Relaxed surfaces of Fe5Sn (P-3m1)

Miller indices refer to the conventional cell with roughly a = 4.2 Å, c = 5.2 Å. A slab's termination, or an adsorbate's site, needn't be the most stable one. Unless it was free, the lattice is the bulk crystal's, which may come from another functional.

A (0001) slab (20 Fe and 4 Sn atoms, net moment 53.5 μB), relaxed in r2SCAN:
24
Lattice="4.1757 0 0 0 7.2325 0 0 0 24.7241" pbc="T T F"
Sn 0 7.212 7.141
Fe 2.088 5.891 8.219
Fe 0 2.494 8.291
Fe 2.088 1.104 8.907
Fe 0 4.907 9.041
Fe 2.088 3.575 9.54
Fe 0 0.014 9.813
Fe 0 2.415 10.647
Fe 2.088 6.013 10.662
Fe 2.088 1.163 11.305
Fe 0 4.857 11.4
Sn 2.088 3.581 12.254
Sn 0 0.035 12.47
Fe 2.088 5.992 13.324
Fe 0 2.453 13.42
Fe 2.088 1.202 14.077
Fe 0 4.835 14.062
Fe 2.088 3.602 14.911
Fe 0 0.041 15.185
Fe 2.088 5.942 15.683
Fe 0 2.512 15.817
Fe 2.088 1.122 16.433
Fe 0 4.958 16.505
Sn 2.088 3.637 17.583

A (0001) slab (10 Fe and 2 Sn atoms, net moment 26.8 μB), relaxed in r2SCAN with the first 5 atoms held:
12
Lattice="4.1757 0 0 -2.0878 3.6162 0 0 0 23.6443" pbc="T T F"
Fe 2.088 1.205 10.202
Sn 0 0 11.282
Fe 0 2.411 12.362
Fe 2.088 1.205 12.997
Fe 0 0 13.893
Fe 0 2.411 7.19
Fe 2.088 1.205 7.904
Fe 0 0 8.512
Fe 0 2.411 9.552
Fe 0 2.411 14.787
Fe 2.088 1.205 15.385
Sn 0 0 16.585

A (01-11) slab (40 Fe and 8 Sn atoms, net moment 108.5 μB), relaxed in r2SCAN:
48
Lattice="4.1757 0 0 0 12.7039 0 0 0 26.1719" pbc="T T F"
Fe 0 0.325 7.423
Fe 2.088 1.586 7.83
Fe 0 7.524 7.942
Sn 2.088 4.373 8.145
Fe 2.088 8.835 8.29
Sn 0 10.468 8.295
Fe 0 2.722 8.422
Fe 2.088 12.123 8.851
Fe 0 5.452 9.216
Fe 2.088 6.837 9.639
Fe 0 0.683 9.732
Fe 0 8.4 10.134
Fe 2.088 2.211 10.204
Fe 2.088 9.815 10.513
Fe 0 3.466 10.764
Fe 2.088 4.688 11.14
Fe 0 11.034 11.066
Sn 2.088 12.618 11.488
Sn 0 6.251 11.694
Fe 2.088 7.822 11.918
Fe 0 1.442 12.098
Fe 0 9.066 12.564
Fe 2.088 2.719 12.692
Fe 2.088 10.473 12.98
Fe 0 4.114 13.192
Fe 0 11.868 13.48
Fe 2.088 5.521 13.607
Fe 2.088 0.441 14.074
Fe 0 6.765 14.254
Sn 2.088 8.336 14.478
Sn 0 1.969 14.684
Fe 0 9.899 15.032
Fe 2.088 3.553 15.106
Fe 2.088 11.121 15.408
Fe 0 4.772 15.659
Fe 2.088 6.187 16.038
Fe 0 12.376 15.968
Fe 2.088 1.2 16.44
Fe 0 7.75 16.533
Fe 2.088 9.135 16.956
Fe 0 2.464 17.321
Fe 2.088 11.865 17.75
Sn 2.088 4.119 17.877
Fe 0 5.752 17.882
Sn 0 10.214 18.027
Fe 2.088 7.063 18.23
Fe 0 0.297 18.341
Fe 2.088 1.558 18.749

A (01-12) slab (25 Fe and 5 Sn atoms, net moment 68 μB), relaxed in r2SCAN:
30
Lattice="4.1757 0 0 0 8.9207 0 0 0 23.0872" pbc="T T F"
Sn 0 1.467 6.959
Fe 2.088 3.034 7.249
Fe 2.088 6.072 7.314
Fe 0 7.455 7.423
Fe 0 4.463 7.483
Fe 2.088 8.786 7.535
Fe 0 6.023 9.321
Fe 0 0.065 9.406
Fe 2.088 1.519 9.403
Sn 2.088 4.459 9.441
Fe 0 2.825 9.5
Fe 2.088 7.401 9.481
Fe 2.088 0.084 11.379
Fe 0 1.452 11.55
Fe 2.088 2.932 11.544
Fe 0 4.412 11.537
Sn 0 7.392 11.544
Fe 2.088 5.78 11.709
Sn 2.088 1.405 13.646
Fe 0 3.039 13.587
Fe 2.088 7.383 13.606
Fe 2.088 4.345 13.684
Fe 0 5.799 13.681
Fe 0 8.761 13.766
Fe 0 1.401 15.604
Fe 2.088 5.999 15.553
Fe 0 7.329 15.664
Fe 2.088 2.83 15.838
Fe 2.088 8.712 15.773
Sn 0 4.397 16.128

A (11-20) slab (25 Fe and 5 Sn atoms, net moment 67.9 μB), relaxed in r2SCAN:
30
Lattice="5.222 0 0 0 7.2325 0 0 0 22.6314" pbc="T T F"
Sn 2.611 0 6.699
Fe 1.453 2.36 7.173
Fe 4.227 2.374 7.248
Fe 0.995 4.859 7.248
Fe 3.769 4.872 7.173
Fe 0 0 7.324
Fe 3.582 1.141 9.166
Fe 0 3.616 9.201
Sn 2.611 3.616 9.242
Fe 1.64 6.091 9.166
Fe 0.862 1.213 9.263
Fe 4.36 6.02 9.263
Fe 0 0 11.316
Sn 2.611 0 11.316
Fe 1.517 2.417 11.316
Fe 4.309 2.387 11.316
Fe 0.913 4.845 11.316
Fe 3.705 4.816 11.316
Fe 0.862 1.213 13.368
Fe 0 3.616 13.43
Sn 2.611 3.616 13.389
Fe 4.36 6.02 13.368
Fe 3.582 1.141 13.465
Fe 1.64 6.091 13.465
Fe 0 0 15.307
Fe 4.227 2.374 15.384
Fe 0.995 4.859 15.384
Fe 1.453 2.36 15.459
Fe 3.769 4.872 15.459
Sn 2.611 0 15.932
